Relaxed surfaces of Sc2W3O12 (Ia-3d)

Miller indices refer to the conventional cell with roughly a = 13.0 Å. A slab's termination, or an adsorbate's site, needn't be the most stable one. Unless it was free, the lattice is the bulk crystal's, which may come from another functional.

A (110) slab (96 O, 16 Sc and 24 W atoms), relaxed in r2SCAN with the first 94 atoms held:
136
Lattice="11.4164 0 0 -3.8055 10.7635 0 0 0 36.165" pbc="T T F"
O 2.73 3.75 11.879
O -0.828 7.014 11.879
O 4.528 1.461 12.046
O -2.625 9.302 12.046
O -0.828 3.883 12.111
O 2.73 6.88 12.111
W 2.854 2.018 12.257
W -0.951 8.745 12.257
O 10.932 1.081 12.834
O 2.387 9.683 12.834
O 4.881 5.248 12.899
O 8.439 5.515 12.899
W -0.951 2.691 13.422
W 2.854 8.073 13.422
O 2.387 1.722 13.945
O -0.484 9.042 13.945
O 8.791 2.595 14.009
O 4.528 8.169 14.009
W 4.757 4.709 14.587
W 8.562 6.054 14.587
O 0.132 3.205 14.733
O 1.771 7.558 14.733
O 5.84 3.317 14.797
O 7.479 7.447 14.797
O 3.083 4.248 14.964
O -1.18 6.515 14.964
O 8.095 4.741 15.688
O 5.224 6.023 15.688
O 7.127 0.641 15.817
Sc 1.903 2.691 15.752
Sc 7.611 2.691 15.752
Sc 0 8.073 15.752
Sc 5.708 8.073 15.752
O 6.192 10.122 15.817
O 0.722 1.133 16.54
O 1.18 9.63 16.54
O 9.382 2.065 16.707
O 3.937 8.698 16.707
O 3.674 2.177 16.771
O -1.771 8.587 16.771
W 10.465 0.673 16.917
W 2.854 10.091 16.917
O 6.431 2.787 17.495
O 6.888 7.976 17.495
O 1.418 3.66 17.56
O 0.484 7.103 17.56
W 4.757 2.691 18.083
W -2.854 8.073 18.083
O 10.341 0.133 18.606
O 2.978 10.63 18.606
O 4.29 4.301 18.67
O 9.029 6.462 18.67
W 0.951 3.364 19.248
W 0.951 7.4 19.248
O 4.633 1.498 19.394
O -2.73 9.265 19.394
O -0.722 3.92 19.458
O 2.625 6.843 19.458
O 1.075 1.632 19.625
O 0.828 9.132 19.625
O 2.034 4.242 20.349
O -0.132 6.522 20.349
Sc 0 0 20.413
Sc 5.708 0 20.413
Sc -1.903 5.382 20.413
Sc 3.805 5.382 20.413
O 7.743 4.242 20.477
O 5.577 6.522 20.477
O 6.783 1.632 21.201
O 6.536 9.132 21.201
O 10.341 1.498 21.432
O 4.986 3.92 21.368
O 8.333 6.843 21.368
O 2.978 9.265 21.432
W 6.66 3.364 21.578
W 6.66 7.4 21.578
O 4.633 0.133 22.22
O -1.418 4.301 22.156
O 3.321 6.462 22.156
O -2.73 10.63 22.22
W -0.951 2.691 22.743
W 2.854 8.073 22.743
O 0.722 2.787 23.331
O 7.127 3.66 23.266
O 6.192 7.103 23.266
O 1.18 7.976 23.331
W 4.757 0.673 23.908
W -2.854 10.091 23.908
O 3.674 2.065 24.119
O 9.382 2.177 24.054
O 3.937 8.587 24.054
O -1.771 8.698 24.119
O 6.431 1.133 24.286
O 6.888 9.63 24.286
O 4.861 3.021 7.217
O 5.068 8.773 8
O 8.085 1.878 8.297
W 4.435 2.636 8.83
O 2.711 2.528 8.937
O 5.161 1.017 9.354
W 4.875 8.677 9.688
W 8.599 2.246 9.872
O 4.882 4.037 9.977
O 8.734 4.094 10.05
O 10.203 1.461 10.165
O 4.713 6.94 10.152
O 3.389 9.563 10.16
O 6.348 9.396 10.491
Sc 5.812 0.127 10.956
O 7.427 1.545 11.023
Sc 11.38 0.08 11.112
Sc 3.955 5.332 11.099
O 1.745 1.09 11.217
O 0.141 9.605 11.185
Sc -1.85 5.333 11.286
O 1.457 0.682 24.948
Sc 7.674 2.658 24.879
O 0.505 10.119 24.98
Sc 1.815 2.699 25.053
O -0.883 5.937 25.142
Sc 5.805 7.948 25.066
Sc -0.085 7.932 25.209
O 2.771 4.337 25.675
O 0.121 3.348 26
O 4.542 6.698 26.013
O 1.627 7.071 26.005
O 8.565 3.855 26.115
O 7.335 7.506 26.189
W -1.154 4.598 26.293
W 2.958 5.966 26.477
O -1.142 8.25 26.811
O -3.382 10.056 27.228
W -2.91 8.394 27.335
O -0.978 5.205 27.868
O 2.932 5.752 28.165
O 8.286 7.865 28.948

A (110) slab (144 O, 24 Sc and 36 W atoms), relaxed in r2SCAN with the first 94 atoms held:
204
Lattice="11.4164 0 0 -3.8055 10.7635 0 0 0 45.4865" pbc="T T F"
O 0.722 1.133 16.54
O 1.18 9.63 16.54
O 9.382 2.065 16.707
O 3.937 8.698 16.707
O 3.674 2.177 16.771
O -1.771 8.587 16.771
W 10.465 0.673 16.917
W 2.854 10.091 16.917
O 6.431 2.787 17.495
O 6.888 7.976 17.495
O 1.418 3.66 17.56
O 0.484 7.103 17.56
W 4.757 2.691 18.083
W -2.854 8.073 18.083
O 10.341 0.133 18.606
O 2.978 10.63 18.606
O 4.29 4.301 18.67
O 9.029 6.462 18.67
W 0.951 3.364 19.248
W 0.951 7.4 19.248
O 4.633 1.498 19.394
O -2.73 9.265 19.394
O -0.722 3.92 19.458
O 2.625 6.843 19.458
O 1.075 1.632 19.625
O 0.828 9.132 19.625
O 2.034 4.242 20.349
O -0.132 6.522 20.349
Sc 0 0 20.413
Sc 5.708 0 20.413
Sc -1.903 5.382 20.413
Sc 3.805 5.382 20.413
O 7.743 4.242 20.477
O 5.577 6.522 20.477
O 6.783 1.632 21.201
O 6.536 9.132 21.201
O 10.341 1.498 21.432
O 4.986 3.92 21.368
O 8.333 6.843 21.368
O 2.978 9.265 21.432
W 6.66 3.364 21.578
W 6.66 7.4 21.578
O 4.633 0.133 22.22
O -1.418 4.301 22.156
O 3.321 6.462 22.156
O -2.73 10.63 22.22
W -0.951 2.691 22.743
W 2.854 8.073 22.743
O 0.722 2.787 23.331
O 7.127 3.66 23.266
O 6.192 7.103 23.266
O 1.18 7.976 23.331
W 4.757 0.673 23.908
W -2.854 10.091 23.908
O 3.674 2.065 24.119
O 9.382 2.177 24.054
O 3.937 8.587 24.054
O -1.771 8.698 24.119
O 6.431 1.133 24.286
O 6.888 9.63 24.286
O 1.418 0.641 25.009
O 0.484 10.122 25.009
Sc 1.903 2.691 25.074
Sc 7.611 2.691 25.074
O 2.387 4.741 25.138
O -0.484 6.023 25.138
Sc 0 8.073 25.074
Sc 5.708 8.073 25.074
O 8.791 4.248 25.862
O 4.528 6.515 25.862
O 0.132 3.317 26.029
O 1.771 7.447 26.029
O 5.84 3.205 26.093
O 7.479 7.558 26.093
W -0.951 4.709 26.239
W 2.854 6.054 26.239
O 3.083 2.595 26.817
O -1.18 8.169 26.817
O 8.095 1.722 26.881
O 5.224 9.042 26.881
W 4.757 2.691 27.404
W -2.854 8.073 27.404
O -0.828 5.248 27.927
O 2.73 5.515 27.927
O 5.224 1.081 27.991
O -3.321 9.683 27.991
W 8.562 2.018 28.569
W 4.757 8.745 28.569
O 4.881 3.883 28.715
O 8.439 6.88 28.715
O 10.236 1.461 28.779
O 3.083 9.302 28.779
O 8.439 3.75 28.946
O 4.881 7.014 28.946
O 3.284 2.503 7.536
O 5.161 8.745 8.036
O 7.783 1.965 8.24
W 3.781 2.319 9.153
O 4.968 0.968 9.276
W 4.863 8.65 9.709
W 8.313 2.265 9.826
O 4.368 3.918 9.822
O 9.952 1.531 10.042
O 2.323 1.887 10.143
O 8.361 4.087 10.097
O 3.329 9.51 10.077
O 4.777 6.898 10.187
O 6.248 9.424 10.587
Sc 5.707 0.022 10.924
O 7.173 1.501 10.978
O 0.354 9.259 11.003
Sc 11.067 0.288 11.21
Sc 4.004 5.361 11.201
Sc 9.239 5.247 11.399
O -1.529 7.163 11.414
O -2.373 9.965 11.635
O 4.124 1.147 11.898
W -1.048 8.814 11.959
O 0.746 1.848 12.117
O -0.973 3.894 12.105
O 2.742 6.832 12.084
O 2.905 3.789 12.153
W 2.608 2.056 12.264
O 2.43 9.685 12.745
O 10.067 0.807 12.865
O 5.041 5.296 12.93
O 8.219 5.441 13.076
W 10.443 2.533 13.315
W 2.847 8.084 13.353
O -0.654 8.806 13.692
O 2.599 1.764 14.033
O 4.504 8.151 14.008
O 8.878 2.837 14.116
O 0.169 2.909 14.615
W 4.779 4.723 14.611
W 8.528 6.032 14.744
O 1.718 7.628 14.661
O 5.845 3.327 14.837
O 7.534 7.487 14.889
O 3.099 4.319 15.01
O -1.179 6.431 15.015
Sc 1.935 2.674 15.737
O 5.271 6.021 15.712
Sc -0.017 8.075 15.706
O 7.135 0.648 15.827
Sc 7.629 2.705 15.788
Sc 5.687 8.091 15.759
O 6.194 10.118 15.819
O 8.033 4.804 15.913
O 0.051 9.661 29.573
Sc 11.392 0.014 29.727
O 7.476 1.13 29.659
Sc 3.832 5.357 29.75
O 5.844 9.624 29.668
Sc 1.895 10.741 29.698
O 1.788 1.096 29.775
Sc 9.506 5.397 29.78
O 2.669 3.711 30.477
O -0.748 7.04 30.471
O 4.52 1.453 30.649
O -2.645 9.237 30.597
W -0.942 8.785 30.742
O -0.911 3.91 30.825
W 2.848 1.992 30.876
O 3.022 6.944 30.872
O 2.188 9.52 31.37
O 10.941 1.109 31.479
O 4.911 5.034 31.453
O 8.604 5.754 31.795
W 10.452 2.694 32.133
W 2.995 8.146 32.171
O -0.487 9.273 32.41
O 2.395 1.554 32.556
O 4.497 9.075 32.621
O 8.803 2.554 32.742
W 4.639 4.928 33.223
O 3.104 4.071 33.334
O 0.181 3.21 33.403
O 4.214 6.753 33.369
O 1.713 7.692 33.382
W 8.465 6.123 33.528
O 6.002 3.802 33.588
O 6.939 6.988 33.851
O -1.555 7.127 34.073
Sc 0.035 8.376 34.088
Sc 1.989 2.51 34.285
Sc 5.32 8.306 34.277
O 6.684 0.809 34.509
O 8.513 4.653 34.483
Sc 7.59 2.685 34.563
O 6.516 9.804 34.9
O 0.797 1.269 35.3
O 4.703 5.254 35.343
O 9.268 1.764 35.41
O 3.777 8.943 35.445
O 0.837 9.591 35.389
O 3.471 2.648 35.664
W 2.538 10.243 35.661
W 10.59 0.605 35.778
O 6.452 3.066 36.211
W 4.782 3.735 36.333
O 6.45 0.08 37.246
O 10.6 0.291 37.451
O 4.443 4.142 37.95

A (100) slab (96 O, 16 Sc and 24 W atoms), relaxed in r2SCAN with the first 76 atoms held:
136
Lattice="13.1825 0 0 0 13.1825 0 0 0 30.7673" pbc="T T F"
W 4.943 0 12.088
W 11.535 0 12.088
Sc 3.296 3.296 12.088
Sc 9.887 3.296 12.088
W 1.648 6.591 12.088
W 8.239 6.591 12.088
Sc 3.296 9.887 12.088
Sc 9.887 9.887 12.088
O 10.49 1.342 12.6
O 2.693 5.249 12.6
O 9.284 7.934 12.6
O 3.898 11.84 12.6
O 1.342 2.784 12.691
O 11.84 3.807 12.691
O 5.249 9.375 12.691
O 7.934 10.399 12.691
O 5.988 0.512 13.43
O 7.194 6.08 13.43
O 0.603 7.103 13.43
O 12.58 12.671 13.43
W 0 3.296 13.736
W 6.591 9.887 13.736
O 3.807 2.693 14.041
O 9.375 3.898 14.041
O 2.784 9.284 14.041
O 10.399 10.49 14.041
O 12.671 1.953 14.781
O 0.512 4.638 14.781
O 7.103 8.544 14.781
O 6.08 11.229 14.781
O 1.953 0.603 14.872
O 11.229 5.988 14.872
O 4.638 7.194 14.872
O 8.544 12.58 14.872
Sc 0 0 15.384
Sc 6.591 0 15.384
W 3.296 1.648 15.384
W 9.887 4.943 15.384
Sc 0 6.591 15.384
Sc 6.591 6.591 15.384
W 3.296 8.239 15.384
W 9.887 11.535 15.384
O 4.638 0.603 15.895
O 8.544 5.988 15.895
O 1.953 7.194 15.895
O 11.229 12.58 15.895
O 7.103 1.953 15.986
O 6.08 4.638 15.986
O 12.671 8.544 15.986
O 0.512 11.229 15.986
O 2.784 2.693 16.726
O 10.399 3.898 16.726
O 3.807 9.284 16.726
O 9.375 10.49 16.726
W 6.591 3.296 17.031
W 0 9.887 17.031
O 0.603 0.512 17.337
O 12.58 6.08 17.337
O 5.988 7.103 17.337
O 7.194 12.671 17.337
O 5.249 2.784 18.077
O 7.934 3.807 18.077
O 1.342 9.375 18.077
O 11.84 10.399 18.077
O 9.284 1.342 18.168
O 3.898 5.249 18.168
O 10.49 7.934 18.168
O 2.693 11.84 18.168
W 1.648 0 18.679
W 8.239 0 18.679
Sc 3.296 3.296 18.679
Sc 9.887 3.296 18.679
W 4.943 6.591 18.679
W 11.535 6.591 18.679
Sc 3.296 9.887 18.679
Sc 9.887 9.887 18.679
O 9.632 2.621 7.328
O 3.041 10.561 7.328
O 11.561 0.674 8.151
O 4.97 12.509 8.151
W 9.984 1.509 8.567
W 3.393 11.673 8.567
O 8.577 0.333 8.68
O 1.985 12.849 8.68
Sc 6.589 0.155 8.975
Sc 13.181 13.028 8.975
O 6.175 2.006 9.29
O 12.766 11.177 9.29
O 7.16 4.653 9.506
O 0.569 8.53 9.506
O 10.167 2.409 10.094
O 3.576 10.773 10.094
W 6.548 3.377 10.444
W 13.139 9.806 10.444
O 12.659 0.522 10.789
O 0.681 5.976 10.81
O 7.272 7.206 10.81
O 6.068 12.661 10.789
O 4.993 3.891 11.238
O 11.585 9.291 11.238
O 3.903 1.332 11.526
O 10.494 11.85 11.526
O 7.797 2.857 11.609
O 9.295 5.198 11.581
O 2.704 7.984 11.581
O 1.206 10.325 11.609
O 2.704 1.393 19.186
O 1.206 3.734 19.158
O 10.494 5.259 19.241
O 3.903 7.924 19.241
O 7.797 9.449 19.158
O 9.295 11.79 19.186
O 11.585 2.7 19.529
O 4.993 10.482 19.529
O 7.272 0.615 19.958
O 6.068 6.069 19.978
O 12.659 7.113 19.978
O 0.681 12.567 19.958
W 13.139 3.214 20.323
W 6.548 9.968 20.323
O 3.576 4.182 20.673
O 10.167 9 20.673
O 0.569 1.938 21.262
O 7.16 11.244 21.262
O 12.766 4.586 21.478
O 6.175 8.597 21.478
Sc 13.181 6.437 21.792
Sc 6.589 6.746 21.792
O 1.985 6.258 22.088
O 8.577 6.925 22.088
W 3.393 5.082 22.2
W 9.984 8.101 22.2
O 4.97 5.918 22.616
O 11.561 7.265 22.616
O 3.041 3.97 23.439
O 9.632 9.212 23.439
